Relaxed surfaces of NbLiF6 (R-3)

Miller indices refer to the conventional cell with roughly a = 5.1 Å, c = 26.9 Å. A slab's termination, or an adsorbate's site, needn't be the most stable one. Unless it was free, the lattice is the bulk crystal's, which may come from another functional.

A (0001) slab (24 F, 4 Li and 4 Nb atoms), relaxed in r2SCAN+rVV10:
32
Lattice="4.9539 0 0 -2.4769 4.2902 0 0 0 30.6707" pbc="T T F"
F 3.375 0 7.541
F 0.79 1.367 7.541
F -1.688 2.923 7.541
Nb 0 0 8.487
F 1.554 0 9.738
F -0.777 1.346 9.738
F 1.7 2.945 9.738
Li 2.477 1.43 10.839
Li 0 2.86 10.839
F 3.402 0.001 11.938
F 0.777 1.344 11.938
F 3.252 2.945 11.938
Nb 0 0 13.19
F -0.788 1.377 14.125
F 1.678 2.919 14.125
F -0.89 4.284 14.125
F 0.788 1.483 16.546
F -1.587 2.867 16.546
F 0.799 4.231 16.546
Nb 0 2.86 17.48
F -0.777 1.516 18.733
F 1.552 2.859 18.733
F -0.775 4.205 18.733
Li 0 0 19.831
Li 2.477 1.43 19.832
F 0.777 1.514 20.932
F -1.554 2.86 20.932
F 0.777 4.206 20.932
Nb 0 2.86 22.183
F -0.79 1.493 23.13
F 1.579 2.86 23.13
F -0.789 4.227 23.13

A (1 0 -1 10) slab (60 F, 10 Li and 10 Nb atoms), relaxed in r2SCAN+rVV10:
80
Lattice="4.9539 0 0 0 17.007 0 0 0 31.1791" pbc="T T F"
F 4.165 0.551 7.628
F 1.554 1.888 8.176
F 4.185 2.972 8.988
Nb 0.052 1.319 9.08
F 0.945 16.625 9.43
F 1.702 4.254 9.813
F 3.437 0.686 10.163
Li 2.486 16.052 10.423
F 4.065 5.4 10.557
F 0.802 1.816 10.861
Nb 2.483 4.896 11.35
F 1.696 6.559 11.276
F 4.04 15.388 11.34
F 3.265 3.1 11.709
Li 2.482 1.282 11.87
F 1.524 16.49 12.02
F 4.167 7.823 12.054
F 0.932 4.228 12.412
Li 0.004 2.426 12.599
F 4.162 0.593 12.754
F 1.578 8.977 12.788
F 0.794 14.127 12.977
Nb 4.909 15.769 13.048
F 3.259 5.356 13.129
F 4.166 10.133 13.503
F 1.696 1.914 13.581
Nb 4.953 8.47 13.588
F 0.778 6.672 13.947
F 3.376 15.204 13.899
Li 0.004 4.817 14.1
F 4.033 3.035 14.298
F 1.685 11.427 14.288
F 3.399 7.807 14.648
F 0.764 16.404 14.582
Li 2.48 6.009 14.846
F 1.705 4.16 15.007
F 4.049 12.584 15.021
F 3.277 0.697 15.406
Nb 2.484 2.356 15.357
F 0.776 8.94 15.361
F 4.177 5.49 15.818
Nb 2.47 12.073 15.822
F 1.677 13.733 15.773
F 0.904 1.846 16.158
F 3.249 10.27 16.172
Li 2.474 8.42 16.333
F 1.554 6.623 16.531
F 4.19 15.033 16.597
F 3.269 3.002 16.891
F 0.921 11.395 16.881
Li 4.95 9.613 17.079
F 4.176 7.758 17.232
F 1.578 16.233 17.28
Nb 0.001 5.96 17.592
F 3.258 12.516 17.598
F 0.788 4.297 17.676
F 1.694 9.074 18.05
Nb 0.045 15.668 18.131
F 4.159 0.303 18.202
F 3.376 5.453 18.391
F 0.792 13.836 18.425
Li 4.95 12.004 18.58
F 4.022 10.202 18.767
F 0.787 6.607 19.125
F 3.43 14.947 19.159
Li 2.472 13.148 19.309
F 1.689 11.33 19.47
Nb 2.471 9.534 19.829
F 0.914 16.049 19.839
F 3.258 7.871 19.903
F 4.151 12.614 20.318
F 0.889 9.03 20.622
Li 2.468 15.385 20.756
F 1.516 13.744 21.016
F 3.252 10.176 21.366
F 4.009 14.812 21.749
Nb 4.902 13.111 22.099
F 0.769 11.458 22.191
F 3.4 12.542 23.003
F 0.789 13.878 23.551

A (01-18) slab (48 F, 8 Li and 8 Nb atoms), relaxed in r2SCAN+rVV10:
64
Lattice="4.9539 0 0 0 14.6839 0 0 0 29.7778" pbc="T T F"
F 0.795 1.757 7.587
F 3.406 0.48 8.262
Nb 4.906 1.139 9.108
F 0.774 14.169 9.182
F 4.011 2.866 9.282
F 1.52 1.877 10.122
F 3.256 12.976 10.135
Li 2.471 3.54 10.213
F 4.154 0.826 10.928
F 0.893 11.91 10.989
F 0.916 4.287 11.055
Nb 2.474 12.494 11.729
F 3.435 3.27 11.846
F 3.259 10.831 11.822
Li 2.473 1.461 11.878
F 1.691 14.317 11.902
F 4.192 5.727 12.553
Li 0 0.396 12.72
F 0.792 2.233 12.694
F 0.78 9.639 12.731
F 4.025 13.267 12.716
Nb 0.05 4.088 12.797
F 1.696 12.218 13.544
F 3.263 1.011 13.637
F 1.596 4.71 13.581
F 3.364 8.579 13.59
Nb 4.947 9.162 14.325
F 4.184 3.634 14.389
F 0.773 7.496 14.427
F 4.175 10.993 14.491
Li 0.001 12.851 14.458
F 0.931 14.655 14.47
F 1.546 9.94 15.308
Li 2.476 11.743 15.32
F 3.256 13.602 15.287
F 1.704 2.415 15.351
F 3.247 6.277 15.389
Nb 2.484 0.749 15.453
F 4.168 8.9 16.141
F 4.067 1.332 16.187
F 0.881 5.201 16.197
F 0.781 12.376 16.233
F 1.697 0.272 17.047
Nb 2.427 5.823 16.981
F 1.685 7.677 17.084
Li 2.477 9.515 17.058
F 3.406 11.328 17.062
F 3.239 4.184 17.225
F 3.995 6.641 17.932
Li 0.003 8.45 17.9
F 0.786 10.278 17.876
Nb 0.003 12.101 18.049
F 4.172 13.764 17.956
F 1.561 5.624 18.722
F 3.277 9.085 18.85
F 1.584 12.685 18.788
Li 0.006 6.371 19.565
F 4.175 11.619 19.643
F 0.957 8.034 19.656
F 3.42 7.045 20.496
F 1.703 10.426 20.596
Nb 2.525 8.772 20.67
F 4.025 9.431 21.516
F 1.682 8.153 22.191

A (10-17) slab (48 F, 8 Li and 8 Nb atoms), relaxed in r2SCAN+rVV10:
64
Lattice="4.9539 0 0 -2.4769 13.5993 0 0 0 30.2753" pbc="T T F"
F 4.16 1.071 7.585
F 1.549 2.3 8.344
Nb 0.048 1.589 9.145
F -1.536 13.453 9.208
F 4.18 3.235 9.323
F 3.433 0.786 10.107
Li 0.005 12.722 10.096
F 1.698 4.367 10.35
F 1.559 11.917 10.889
F 0.798 1.787 10.981
F -0.893 5.376 11.272
F -0.957 12.891 11.741
Li 2.479 1.093 11.889
F 3.261 2.915 12.027
Nb 2.479 4.746 11.973
F 1.694 6.4 12.171
F -1.686 10.404 12.298
F 4.159 0.267 12.647
Nb 2.428 12.011 12.638
Li 0 2.101 12.798
F 0.928 3.911 12.907
F -0.788 7.527 13.154
F 0.895 11.313 13.384
F 1.693 1.43 13.675
F 3.256 4.903 13.801
F 1.576 8.542 14.073
F -1.716 12.383 14.255
F 4.029 2.417 14.569
Li 0.001 4.213 14.672
F 0.775 6.067 14.822
Nb -0.003 7.903 14.774
F -0.797 9.548 15.002
F 0.797 13.526 15.273
Nb 2.48 1.571 15.501
F 1.702 3.407 15.454
Li 2.476 5.261 15.603
F 3.402 7.057 15.706
F 1.716 10.69 16.02
F 0.901 0.932 16.202
F -0.779 4.571 16.474
F 0.784 8.043 16.601
F -0.895 11.76 16.891
F 3.265 1.947 17.122
F 1.549 5.563 17.368
Li 2.477 7.373 17.478
F 3.272 9.207 17.629
Nb 2.526 11.062 17.638
F 1.686 12.67 17.978
F 0.783 3.074 18.104
F -0.784 6.559 18.248
Nb -0.002 4.728 18.303
Li -0.002 8.381 18.386
F 0.957 10.182 18.535
F 3.37 4.098 19.004
F 1.679 7.687 19.295
F -1.559 11.156 19.386
F 0.779 5.107 19.925
F -0.956 8.688 20.168
Li -0.005 10.351 20.179
F 3.251 6.239 20.952
Nb 2.429 7.885 21.131
F 1.536 9.62 21.067
F 0.928 7.174 21.931
F 3.27 8.403 22.69

A (0001) slab (36 F, 6 Li and 6 Nb atoms), relaxed in r2SCAN+rVV10 with the first 16 atoms held:
48
Lattice="4.9539 0 0 -2.4769 4.2902 0 0 0 39.8757" pbc="T T F"
F 0.79 1.484 16.595
F -1.587 2.863 16.595
F 0.796 4.232 16.595
Nb 0 2.86 17.547
F -0.777 1.515 18.811
F 1.554 2.86 18.811
F -0.777 4.206 18.811
Li 0 0 19.938
Li 2.477 1.43 19.938
F 0.777 1.514 21.065
F -1.554 2.861 21.065
F 0.777 4.206 21.065
Nb 0 2.86 22.329
F -0.796 1.488 23.281
F 1.587 2.857 23.281
F -0.79 4.236 23.281
F 3.375 0 7.597
F 0.789 1.367 7.597
F -1.688 2.923 7.597
Nb 0 0 8.544
F 1.555 0 9.794
F -0.777 1.346 9.794
F 1.7 2.944 9.794
Li 2.477 1.43 10.894
Li 0 2.86 10.895
F 3.401 0.001 11.997
F 0.778 1.344 11.997
F 3.252 2.945 11.997
Nb 0 0 13.249
F -0.787 1.378 14.182
F 1.677 2.92 14.182
F -0.89 4.282 14.182
F 3.263 0.052 25.694
F 0.89 1.438 25.694
F 3.277 2.8 25.694
Nb 2.477 1.43 26.627
F 1.699 0.086 27.879
F 4.03 1.429 27.879
F 1.702 2.775 27.879
Li 0 0 28.982
Li 0 2.86 28.981
F 3.254 0.084 30.081
F 0.922 1.43 30.081
F 3.254 2.776 30.081
Nb 2.477 1.43 31.332
F 1.688 0.063 32.279
F 4.055 1.43 32.279
F 1.688 2.797 32.279
